Relaxed point defects in NdYTe3 (Cmcm)

Each is one defect in a periodic cell, named by the atoms that it adds and removes. Nearby atoms may have rearranged, and its site needn't be the most stable one. Unless it was free, the lattice is the bulk crystal's, which may come from another functional.

One interstitial H atom (HNd4Te12Y4), relaxed in r2SCAN with the lattice free:
21
Lattice="8.6875 0.0326 0.0001 6.4887 -7.3235 0.0007 -13.0316 -0.0526 -10.4202" pbc="T T T"
Y -2.218 -7.315 -10.259
Te -6.505 -2.039 -9.655
Te -2.233 -2.007 -9.678
Te 2.151 -5.959 -7.88
Nd -4.373 -3.634 -7.73
Nd -0.029 -3.617 -7.727
Te -2.193 -5.975 -7.577
Te -2.162 -2.023 -5.803
Te 2.111 -1.991 -5.779
Y 2.125 -7.297 -5.197
Y 6.498 -7.106 -4.731
Te 0.067 -5.095 -4.562
Te 4.211 -5.068 -4.595
H 6.483 -6.145 -2.51
Nd 6.409 -3.885 -2.517
Nd 2.184 -3.636 -2.519
Te -0.168 -1.697 -2.519
Te 4.348 -1.338 -2.518
Te 8.757 -5.06 -0.474
Te 4.21 -5.064 -0.439
Y 6.499 -7.101 -0.309
